Relaxed structures from a DFT study of these cases:
- an O vacancy with 2 N in place of 2 O beside it near the interface of amorphous Al2O3 on amorphous InGaZnO4
- an O vacancy near the interface of amorphous Al2O3 on amorphous InGaZnO4

They can include metastable forms and reference structures, such as a clean host or a free molecule. Learned potentials proposed many of the starting structures, and made any amorphous part.

A periodic cell (Al52Ga20In20N2O155Zn20, charge -2), relaxed in r2SCAN:
269
Lattice="11 0 0 0 11 0 0 0 25.6374" pbc="T T T"
Ga 8.37 3.889 0.258
O 7.619 9.567 0.278
N 0.212 9.854 0.255
In 2.621 3.997 0.51
O 5.819 7.258 0.554
Zn 6.941 0.321 0.717
Zn 3.541 0.562 0.729
O 1.473 7.633 0.921
Ga 5.748 5.375 1.042
O 9.121 5.47 1.008
In 3.705 7.623 1.013
O 5.811 3.295 1.14
O 3.892 5.494 1.218
In 9.428 9.287 1.184
In 0.113 6.127 1.329
O 3.104 2.246 1.648
O 9.068 2.811 1.579
Zn 10.986 2.928 1.61
O 3.319 9.813 1.609
O 0.401 1.041 1.776
Zn 1.413 9.652 1.794
O 1.05 4.422 2.199
O 5.785 0.362 2.341
O 9.652 7.619 2.523
O 8.78 10.77 2.547
Ga 5.8 2.198 2.562
O 6.446 5.604 2.813
Zn 8.479 5.892 2.893
O 4.354 7.739 3.052
Ga 10.414 0.369 3.157
Ga 2.858 2.074 3.451
Zn 8.863 2.941 3.507
O 0.417 9.763 3.524
In 4.281 9.926 3.495
O 1.03 6.737 3.561
O 7.162 2.163 3.809
O 4.601 2.763 3.883
Zn 5.02 4.779 3.965
Ga 1.371 4.896 4.001
Ga 10.727 8.019 3.996
O 2.921 0.405 4.16
O 9.384 4.641 4.197
Zn 2.877 7.17 4.187
In 7.38 10.998 4.181
In 6.07 7.388 4.315
O 1.684 3.046 4.426
O 10.122 1.567 4.515
O 6.031 9.456 4.476
O 3.221 5.265 4.552
O 7.968 6.966 5.01
O 2.964 8.847 5.103
Zn 1.625 10.226 5.054
Ga 5.716 2.5 5.5
O 6.184 4.304 5.508
O 8.796 10.105 5.487
Zn 0.14 3.007 5.692
O 10.693 8.148 5.791
O 0.863 4.979 5.886
In 8.313 5.044 5.94
O 6.58 0.968 5.955
O 5.081 6.873 6.132
In 2.806 4.125 6.414
In 9.791 0.596 6.502
O 4.141 2.397 6.594
In 8.68 8.292 6.622
Zn 0.29 6.566 6.798
O 0.857 10.799 6.753
In 3.869 8.32 6.938
O 9.728 2.689 7.047
Zn 2.715 0.986 7.098
O 1.498 2.599 7.203
O 4.128 10.439 7.32
Zn 5.673 5.441 7.363
O 9.41 6.34 7.412
O 1.753 7.709 7.633
In 6.323 10.87 7.679
O 7.422 4.462 7.766
O 7.031 8.875 7.828
Ga 0.814 9.323 7.9
O 8.413 0.456 8.129
O 4.023 4.564 8.084
In 8.059 2.583 8.489
Ga 4.391 2.739 8.558
O 10.11 9.063 8.629
O 6.05 1.896 8.655
In 0.224 3.09 8.816
Zn 8.503 5.543 9.018
O 3.277 1.222 9.129
O 4.182 8.358 9.061
Ga 3.84 10.262 9.225
O 5.956 6.14 9.273
O 1.933 9.801 9.373
O 10.871 1.186 9.64
O 9.393 3.833 9.648
Zn 2.265 7.641 9.599
In 6.302 8.184 9.672
O 5.612 10.445 9.907
O 1.723 3.898 10.006
In 9.3 10.899 9.968
Zn 1.583 0.553 10.123
Ga 9.997 7.896 10.135
Ga 4.691 5.283 10.279
O 8.331 7.065 10.257
O 4.558 3.409 10.402
O 0.516 6.943 10.409
Zn 6.063 1.339 10.587
O 8.018 1.489 10.603
O 3.209 6.4 10.757
Ga 2.889 2.976 11.184
O 9.799 9.362 11.318
In 9.198 2.83 11.641
In 1.265 5.34 11.587
O 2.174 1.38 11.733
Zn 7.524 6.219 11.941
O 3.366 9.322 11.862
O 5.443 5.903 11.998
Ga 4.224 7.488 11.977
O 5.883 8.471 11.971
O 10.96 3.691 12.149
O 5.187 1.237 12.294
Zn 5.022 10.324 12.297
O 8.119 4.472 12.407
O 2.84 4.201 12.536
O 10.125 1.134 12.823
Ga 0.956 1.261 13.091
Ga 9.789 8.861 13.085
O 8.291 7.684 13.217
Ga 2.272 9.08 13.337
Zn 4.36 4.885 13.386
O 3.259 7.288 13.513
O 0.544 8.215 13.458
O 0.632 5.537 13.693
Ga 5.889 2.029 13.754
Ga 6.681 8.402 13.751
O 7.74 2.152 13.875
Al 0.007 3.936 13.893
O 1.494 10.719 13.944
O 5.859 3.847 14.069
Al 7.771 4.007 14.065
O 6.264 10.161 14.058
O 1.031 2.585 14.352
O 9.469 9.87 14.568
Al 0.652 6.919 14.683
In 9.281 0.998 14.786
O 9.491 3.821 14.833
O 7.474 5.511 15.045
O 3.068 9.169 15.124
O 5.716 7.545 15.192
Al 3.649 7.447 15.319
O 5.298 1.395 15.438
O 4.114 5.628 15.358
O 10.2 7.168 15.637
Al 1.903 10.377 15.678
Al 6.191 10.875 15.664
Al 5.82 5.546 15.79
O 1.977 6.711 15.782
O 3.055 3.328 15.907
Al 9.789 8.915 16.03
Al 1.373 2.462 16.123
Al 2.487 4.994 16.13
Al 8.635 6.414 16.064
O 7.834 0.203 16.245
O 2.208 0.933 16.349
O 8.16 8.17 16.339
O 10.522 1.817 16.389
O 0.699 4.2 16.431
O 0.414 9.61 16.398
Al 4.552 2.658 16.503
Al 9.827 3.499 16.668
O 5.713 3.999 16.819
O 5.505 9.696 16.762
Al 6.466 8.138 16.88
O 8.062 2.72 17.191
O 8.905 5.053 17.197
O 6.623 6.306 17.337
O 3.965 7.625 17.278
Al 7.268 4.218 17.625
O 2.674 10.078 17.713
Al 7.888 1.081 17.778
Al 4.172 9.277 17.82
O 2.594 5.173 17.9
O 4.209 1.832 18.018
Al 0.932 9.504 18.111
Al 2.567 0.943 18.217
O 1.5 2.462 18.153
Al 2.742 6.849 18.33
O 10.251 3.404 18.531
Al 1.108 4.264 18.469
O 6.439 0.5 18.623
O 1.332 7.861 18.566
O 10.154 9.029 18.602
O 6.731 8.443 18.656
O 9.325 0.771 18.755
Al 10.878 1.741 18.782
O 0.068 5.669 18.842
O 0.831 0.116 18.899
Al 7.177 6.733 19.085
Al 9.423 4.947 19.205
Al 10.63 7.345 19.223
O 7.459 4.622 19.332
O 8.898 6.739 19.275
Al 5.048 1.403 19.54
O 4.551 9.303 19.581
Al 6.373 9.923 19.734
Al 9.489 10.272 19.681
O 3.491 6.738 19.93
O 3.248 0.698 19.992
O 1.833 4.232 20.301
O 5.952 6.317 20.291
O 5.912 2.759 20.46
O 7.966 10.235 20.456
O 0.443 1.832 20.555
Al 4.902 7.722 20.675
Al 0.993 0.104 20.789
Al 6.144 4.582 20.781
O 5.574 0.286 20.9
O 9.767 4.614 20.935
O 1.951 9.56 20.903
Al 2.941 5.454 20.983
O 10.915 7.343 20.973
Al 3.692 10.204 21.057
O 10.419 10.35 21.13
O 6.29 8.713 21.327
Al 1.334 2.987 21.456
O 4.35 4.57 21.628
Al 6.574 1.653 21.802
Al 0.07 5.645 21.768
Al 1.352 8.08 21.815
O 3.818 8.415 21.933
O 1.824 6.301 22.056
Al 7.499 9.71 22.076
O 8.23 2.366 22.218
O 7.197 4.873 22.28
Al 8.844 4.162 22.376
O 2.691 2.418 22.503
O 1.051 0.285 22.61
O 0.518 3.98 22.639
O 3.871 10.917 22.815
Al 4.131 3.366 22.909
O 8.913 9.211 22.931
O 6.997 0.201 22.989
Al 10.522 10.233 22.95
O 5.589 2.389 23.124
O 9.835 5.904 23.068
Al 2.477 0.837 23.356
Al 9.553 7.612 23.35
N 0.33 8.493 23.393
O 5.204 6.567 23.51
Al 4.336 8.048 23.549
Al 6.749 5.868 23.695
Al 8.642 1.725 23.846
Al 5.376 10.924 23.756
O 9.952 0.583 24.144
O 5.593 9.204 24.15
O 9.313 3.554 24.154
O 7.859 7.228 24.169
Al 0.105 3.942 24.328
O 4.074 3.53 24.664
O 3.03 8.299 24.68
O 2.142 0.552 25.018
Al 5.708 2.668 25.03
Al 1.266 8.558 24.973
O 6.785 4.709 25.091
Al 6.762 8.277 25.132
O 7.479 1.996 25.17
O 0.992 5.139 25.239
O 5.176 0.853 25.252
O 0.542 2.562 25.321
Al 0.402 0.73 25.532

A periodic cell (Al52Ga20In20N2O155Zn20), relaxed in r2SCAN:
269
Lattice="11 0 0 0 11 0 0 0 25.6374" pbc="T T T"
Ga 8.42 3.734 0.286
O 7.696 9.58 0.337
N 0.259 10.007 0.294
In 2.729 3.956 0.581
O 5.839 7.285 0.629
Zn 6.893 0.302 0.67
Zn 3.658 0.496 0.672
O 1.392 7.53 0.827
O 9.162 5.319 1.058
Ga 5.794 5.395 1.064
In 3.651 7.623 1.061
O 5.858 3.269 1.162
O 3.931 5.496 1.268
In 0.153 5.977 1.296
In 9.512 9.357 1.285
O 3.222 2.176 1.645
Zn 0.073 2.639 1.618
O 9.152 2.644 1.617
O 3.281 9.798 1.64
Zn 1.428 10.207 1.835
O 5.615 0.319 2.165
O 1.068 4.257 2.213
O 0.872 1.103 2.548
Ga 5.632 2.117 2.541
O 9.682 7.581 2.494
O 8.952 10.748 2.758
O 6.469 5.597 2.856
Zn 8.516 5.831 2.894
O 4.392 7.739 3.07
Ga 2.628 1.869 3.379
Ga 10.512 0.325 3.543
Zn 8.769 2.843 3.501
O 1.094 6.625 3.499
In 4.375 9.911 3.465
O 0.486 9.672 3.583
O 7.069 2.006 3.77
O 4.533 2.696 3.911
Ga 10.816 7.918 3.935
Zn 5.038 4.681 3.96
Ga 1.418 4.798 3.985
O 9.305 4.53 4.214
Zn 2.925 7.103 4.194
O 3.039 0.323 4.283
In 6.122 7.366 4.298
O 6.169 9.451 4.39
In 7.55 10.982 4.386
O 1.736 2.979 4.519
O 3.249 5.212 4.552
O 9.992 1.541 4.79
O 8.003 6.948 5.035
Zn 1.727 10.082 5.075
O 3.058 8.736 5.155
Ga 5.711 2.398 5.457
O 6.205 4.208 5.507
Zn 0.099 2.953 5.729
O 10.744 8.028 5.727
O 8.917 10.131 5.753
O 0.854 4.896 5.863
In 8.28 5.015 5.942
O 6.697 0.982 6.081
O 5.165 6.814 6.119
In 2.81 3.973 6.333
O 4.166 2.285 6.595
In 8.78 8.234 6.676
Zn 0.334 6.49 6.769
O 0.96 10.707 6.764
In 9.9 0.541 6.913
In 3.969 8.24 6.969
Zn 2.771 0.888 7.056
O 1.501 2.521 7.234
O 9.742 2.663 7.211
O 4.229 10.349 7.344
Zn 5.661 5.352 7.354
O 9.446 6.251 7.394
O 1.826 7.604 7.62
O 7.431 4.446 7.785
O 7.052 8.807 7.814
In 6.413 10.834 7.774
Ga 0.893 9.212 7.878
O 3.992 4.495 8.008
O 8.424 0.412 8.447
Ga 4.374 2.697 8.527
O 10.175 8.903 8.474
In 8.04 2.591 8.571
O 6.042 1.892 8.683
In 0.231 3.095 8.826
Zn 8.519 5.547 9.016
O 3.324 1.139 9.091
O 4.224 8.288 9.091
Ga 3.885 10.187 9.237
O 5.94 6.083 9.272
O 10.908 1.059 9.371
O 1.972 9.721 9.358
Zn 2.256 7.566 9.594
O 9.426 3.883 9.701
In 6.33 8.129 9.651
O 5.663 10.402 9.928
Zn 1.623 0.533 9.982
O 1.666 3.933 10.037
Ga 9.989 7.943 10.073
O 8.316 7.099 10.22
Ga 4.681 5.265 10.305
In 9.35 0.209 10.444
O 4.503 3.398 10.382
O 0.476 6.949 10.411
Zn 5.989 1.383 10.583
O 7.924 1.734 10.704
O 3.186 6.364 10.773
Ga 2.847 3.012 11.194
O 9.75 9.366 11.287
O 2.122 1.39 11.609
In 1.202 5.351 11.627
In 9.146 3.061 11.715
O 3.418 9.32 11.795
O 5.414 5.889 12.004
Zn 7.486 6.353 11.952
Ga 4.23 7.476 11.962
O 5.928 8.423 11.979
O 5.161 1.215 12.282
O 10.97 3.667 12.293
Zn 5.07 10.297 12.266
O 10.073 1.008 12.5
O 8.095 4.65 12.472
O 2.799 4.189 12.583
Ga 0.886 1.242 12.931
Ga 9.807 8.91 13.084
O 8.316 7.749 13.244
Ga 2.299 9.106 13.267
Zn 4.354 4.856 13.405
O 0.552 8.267 13.406
O 3.243 7.336 13.488
Ga 5.941 2.011 13.695
O 0.576 5.611 13.661
O 7.803 2.194 13.767
Ga 6.7 8.439 13.785
O 1.507 10.743 13.823
O 5.867 3.815 14.038
O 6.283 10.198 14.048
Al 0.052 3.991 14.087
Al 7.727 4.078 14.091
O 0.819 2.389 14.329
O 9.507 9.962 14.557
In 9.325 1.077 14.743
Al 0.647 6.994 14.651
O 9.415 3.825 14.857
O 7.443 5.583 15.069
O 3.093 9.234 15.071
O 5.716 7.6 15.214
O 4.112 5.681 15.32
Al 3.634 7.504 15.293
O 5.336 1.443 15.389
O 10.207 7.257 15.616
Al 1.912 10.445 15.563
O 1.972 6.771 15.748
Al 6.205 10.924 15.657
O 3.046 3.368 15.775
Al 5.801 5.688 15.832
O 0.67 4.237 16.029
Al 2.451 5.029 16.041
Al 8.65 6.492 16.035
Al 1.371 2.488 16.054
Al 9.808 8.999 16.052
O 7.852 0.304 16.204
O 2.218 0.977 16.28
O 8.162 8.247 16.317
O 0.459 9.681 16.327
Al 4.58 2.758 16.386
O 10.495 1.863 16.476
Al 9.779 3.559 16.672
O 5.714 4.104 16.791
O 5.524 9.748 16.769
Al 6.493 8.207 16.908
O 8.051 2.831 17.232
O 8.925 5.154 17.2
O 3.955 7.659 17.255
O 6.631 6.384 17.378
Al 7.256 4.35 17.63
Al 7.9 1.167 17.744
O 2.715 10.166 17.688
O 2.521 5.186 17.817
Al 4.167 9.309 17.794
O 4.245 1.943 17.903
O 1.518 2.558 18.049
Al 0.978 9.584 18.032
Al 2.612 1.033 18.12
Al 2.715 6.864 18.279
O 10.315 3.499 18.498
O 1.37 7.955 18.53
O 10.167 9.084 18.487
O 6.454 0.571 18.576
Al 1.151 4.295 18.608
O 9.314 0.826 18.745
Al 10.884 1.776 18.659
O 6.742 8.512 18.678
O 0.856 0.179 18.838
O 0.118 5.74 18.823
Al 7.214 6.809 19.137
Al 9.461 5.049 19.202
Al 10.707 7.426 19.237
O 7.484 4.763 19.342
O 8.952 6.844 19.333
Al 5.091 1.551 19.426
O 4.525 9.359 19.576
Al 9.474 10.291 19.599
Al 6.357 10.002 19.697
O 3.308 0.879 19.876
O 3.46 6.73 19.885
O 1.888 4.237 20.316
O 5.962 6.428 20.344
O 5.944 2.87 20.395
O 7.965 10.204 20.418
O 0.481 1.866 20.491
Al 0.99 0.151 20.74
Al 4.811 7.769 20.697
O 5.577 0.407 20.817
Al 6.179 4.683 20.812
O 9.83 4.674 20.919
Al 3.776 10.464 20.904
Al 2.975 5.478 21.017
O 0.131 7.399 20.961
O 2.082 9.727 20.951
O 10.457 10.333 21.023
O 6.115 8.863 21.387
Al 1.356 2.984 21.455
Al 6.58 1.746 21.724
O 4.398 4.628 21.652
Al 0.121 5.691 21.794
Al 1.617 8.078 21.873
O 3.629 8.137 22.026
Al 7.488 9.7 22.037
O 8.243 2.4 22.138
O 1.852 6.203 22.152
O 7.265 4.922 22.297
Al 8.913 4.178 22.367
O 2.756 2.414 22.46
O 0.484 3.892 22.649
O 1.01 0.351 22.671
O 3.957 10.881 22.709
O 8.914 9.098 22.788
Al 10.48 10.115 22.79
O 7.053 0.238 22.935
Al 4.166 3.408 22.913
O 5.641 2.454 23.084
O 9.873 5.909 23.07
Al 2.577 0.808 23.256
Al 9.59 7.589 23.409
N 0.377 8.52 23.421
O 5.305 6.578 23.63
Al 4.365 8.012 23.611
Al 8.559 1.642 23.733
Al 5.436 10.902 23.698
Al 6.844 5.86 23.763
O 9.85 0.452 23.929
O 9.317 3.502 24.14
O 5.649 9.205 24.165
Al 0.115 3.755 24.341
O 7.945 7.227 24.285
O 4.114 3.539 24.668
O 3.072 8.354 24.749
O 2.257 0.525 24.917
Al 0.425 0.589 24.931
Al 5.755 2.707 25.018
Al 1.286 8.605 25.038
O 5.215 0.872 25.147
O 6.836 4.673 25.133
O 7.514 1.975 25.155
Al 6.802 8.28 25.201
O 0.398 2.308 25.318
O 1.046 4.887 25.273

A periodic cell (Al52Ga20In20N2O155Zn20), relaxed in r2SCAN:
269
Lattice="11 0 0 0 11 0 0 0 25.6374" pbc="T T T"
Ga 8.405 3.936 0.245
O 7.616 9.503 0.317
N 0.254 9.924 0.254
In 2.61 3.959 0.469
O 5.828 7.202 0.629
Zn 6.942 0.261 0.72
Zn 3.548 0.555 0.732
O 9.197 5.48 1.01
O 1.497 7.718 0.985
Ga 5.741 5.318 1.06
In 3.728 7.567 1.064
In 9.466 9.308 1.127
O 5.832 3.243 1.162
O 3.891 5.429 1.308
In 0.175 6.171 1.312
Zn 10.947 3.024 1.52
O 9.033 2.84 1.58
O 3.342 9.831 1.65
O 0.392 1.139 1.744
O 3.109 2.23 1.653
Zn 1.437 9.688 1.802
O 1.023 4.451 2.227
O 5.829 0.332 2.388
O 9.673 7.643 2.513
O 8.805 10.766 2.547
Ga 5.833 2.169 2.582
O 6.473 5.587 2.846
Zn 8.514 5.892 2.865
Ga 10.428 0.418 3.11
O 4.37 7.737 3.092
Ga 2.877 2.072 3.447
Zn 8.865 2.951 3.501
O 0.424 9.81 3.522
In 4.307 9.93 3.516
O 1.047 6.758 3.595
O 7.183 2.154 3.846
O 4.624 2.75 3.892
Zn 5.017 4.76 3.948
Ga 1.383 4.904 3.999
Ga 10.744 8.055 3.974
O 2.953 0.417 4.199
O 9.362 4.644 4.218
Zn 2.884 7.171 4.205
In 7.404 10.98 4.179
In 6.085 7.374 4.311
O 1.724 3.051 4.441
O 10.138 1.565 4.521
O 6.05 9.443 4.51
O 3.233 5.265 4.567
O 7.968 6.981 5.035
Zn 1.634 10.238 5.037
O 2.964 8.852 5.112
Ga 5.742 2.482 5.501
O 6.179 4.298 5.524
O 8.802 10.107 5.518
Zn 0.15 2.988 5.674
O 10.692 8.149 5.772
O 0.864 4.956 5.885
In 8.287 5.057 5.937
O 6.619 0.96 5.973
O 5.098 6.864 6.133
In 2.816 4.071 6.374
In 9.799 0.592 6.516
O 4.165 2.363 6.59
In 8.704 8.291 6.637
O 0.854 10.783 6.736
Zn 0.294 6.558 6.753
In 3.88 8.305 6.924
Zn 2.749 0.961 7.077
O 9.744 2.665 7.055
O 1.51 2.564 7.189
O 4.151 10.411 7.297
Zn 5.659 5.412 7.365
O 9.421 6.327 7.4
O 1.758 7.694 7.601
In 6.351 10.849 7.676
O 7.444 4.453 7.768
O 7.051 8.848 7.828
Ga 0.82 9.306 7.873
O 4.002 4.536 8.047
O 8.433 0.44 8.154
In 8.071 2.577 8.506
Ga 4.395 2.727 8.557
O 10.114 9.039 8.575
O 6.063 1.9 8.658
In 0.236 3.055 8.799
Zn 8.536 5.522 9.018
O 4.185 8.333 9.041
O 3.31 1.177 9.103
Ga 3.862 10.231 9.2
O 5.927 6.112 9.266
O 1.945 9.765 9.337
O 10.929 1.114 9.522
Zn 2.245 7.607 9.572
O 9.429 3.821 9.652
In 6.289 8.151 9.655
O 5.666 10.408 9.827
O 1.695 3.878 10.007
In 9.329 10.949 10.009
Zn 1.629 0.523 10.092
Ga 9.979 7.891 10.086
O 8.309 7.065 10.218
Ga 4.668 5.278 10.3
O 0.474 6.906 10.344
O 4.517 3.411 10.39
Zn 6.081 1.292 10.564
O 8.033 1.522 10.585
O 3.18 6.394 10.746
Ga 2.865 2.979 11.207
O 9.747 9.355 11.257
In 1.183 5.301 11.572
O 2.17 1.359 11.701
In 9.19 2.846 11.701
O 3.359 9.334 11.826
Zn 7.508 6.252 11.943
O 5.872 8.47 11.938
O 5.416 5.911 11.998
Ga 4.2 7.49 11.957
O 5.166 1.212 12.234
O 10.978 3.61 12.241
Zn 4.985 10.312 12.345
O 8.097 4.507 12.377
O 2.806 4.211 12.546
O 10.084 1.034 12.728
Ga 0.909 1.214 13.022
Ga 9.771 8.915 13.047
O 8.276 7.73 13.188
Ga 2.265 9.096 13.315
Zn 4.33 4.893 13.404
O 0.52 8.248 13.374
O 3.244 7.317 13.496
O 0.534 5.576 13.591
Ga 5.871 2.016 13.69
O 7.722 2.142 13.746
Ga 6.66 8.409 13.742
O 1.471 10.702 13.927
O 5.835 3.826 14.021
Al 0.069 3.94 14.036
Al 7.726 4.013 14.027
O 6.22 10.161 14.054
O 0.983 2.445 14.334
O 9.466 9.926 14.532
Al 0.622 6.945 14.59
In 9.277 1.069 14.753
O 9.422 3.706 14.792
O 7.452 5.535 15.006
O 3.064 9.189 15.109
O 5.72 7.565 15.203
Al 3.61 7.466 15.313
O 5.29 1.415 15.384
O 4.091 5.657 15.357
O 10.175 7.203 15.541
O 1.93 6.74 15.71
Al 1.884 10.375 15.673
Al 6.169 10.896 15.658
Al 5.806 5.622 15.791
O 3.046 3.367 15.875
O 0.63 4.23 16.004
Al 8.627 6.451 16.009
Al 9.79 8.937 15.957
Al 1.394 2.469 16.081
Al 2.391 5.013 16.076
O 7.819 0.27 16.209
O 2.221 0.933 16.328
O 8.174 8.213 16.331
Al 4.571 2.712 16.434
O 0.391 9.602 16.422
O 10.534 1.845 16.495
Al 9.832 3.555 16.626
O 5.738 4.045 16.778
O 5.509 9.712 16.783
Al 6.498 8.18 16.9
O 8.94 5.1 17.125
O 8.095 2.764 17.217
O 6.64 6.341 17.334
O 3.9 7.631 17.268
Al 7.3 4.276 17.585
O 2.662 10.066 17.721
Al 7.898 1.113 17.766
Al 4.163 9.272 17.831
O 4.26 1.866 17.944
O 2.354 5.219 17.852
O 1.525 2.546 18.053
Al 0.906 9.507 18.145
Al 2.589 0.988 18.158
Al 2.691 6.859 18.332
O 10.345 3.547 18.501
O 6.481 0.503 18.642
Al 10.881 1.769 18.625
O 1.265 7.837 18.657
O 6.755 8.452 18.687
O 10.174 9.073 18.748
O 0.855 0.174 18.833
O 9.314 0.824 18.778
Al 1.179 4.221 18.777
Al 7.203 6.733 19.086
O 8.949 6.71 19.194
O 7.477 4.651 19.309
Al 9.418 4.936 19.335
Al 10.6 7.406 19.434
Al 5.101 1.472 19.474
O 0.188 5.624 19.508
O 4.555 9.309 19.606
Al 9.481 10.352 19.744
Al 6.394 9.922 19.78
O 3.268 0.833 19.92
O 3.571 6.688 19.851
O 2.127 4.059 20.312
O 6.015 6.341 20.337
O 0.491 1.929 20.432
O 5.967 2.748 20.472
O 7.975 10.193 20.541
Al 1.039 0.199 20.713
Al 4.897 7.718 20.688
Al 6.144 4.581 20.791
O 5.519 0.3 20.861
O 2.086 9.685 20.864
Al 3.023 5.436 20.96
Al 3.782 10.427 20.963
O 9.587 4.606 21.085
O 10.479 10.465 21.132
O 10.581 7.418 21.22
O 6.226 8.738 21.402
Al 1.456 2.901 21.49
O 4.426 4.593 21.642
Al 0.075 5.606 21.651
Al 6.546 1.558 21.835
O 1.789 6.357 21.813
Al 1.828 8.191 21.901
O 3.711 8.177 22.015
O 8.226 2.189 22.238
Al 7.577 9.577 22.17
O 7.138 4.777 22.323
Al 8.675 3.922 22.366
O 1.117 0.496 22.521
O 2.839 2.42 22.521
O 0.63 4.001 22.542
O 3.898 10.848 22.804
Al 4.227 3.41 22.947
Al 10.092 7.69 22.942
Al 10.664 10.338 22.924
O 6.945 0.07 22.991
O 9.094 9.184 22.965
O 5.646 2.377 23.153
Al 2.56 0.864 23.35
O 10.302 5.961 23.327
N 0.669 8.704 23.309
O 5.09 6.366 23.625
Al 4.357 7.903 23.627
Al 6.711 5.819 23.72
Al 5.376 10.783 23.799
Al 8.703 1.708 23.906
O 9.285 3.582 24.094
O 7.735 7.175 24.101
O 10.049 0.623 24.153
Al 0.076 4.3 24.192
O 5.579 9.084 24.204
O 4.133 3.505 24.705
O 3.092 8.263 24.769
O 2.158 0.616 25.003
Al 5.746 2.605 25.049
Al 1.355 8.645 25.002
O 6.806 4.659 25.135
O 7.508 1.909 25.188
Al 6.793 8.177 25.168
O 5.188 0.782 25.26
O 0.529 2.749 25.256
O 1.131 5.25 25.257
Al 0.429 0.852 25.507
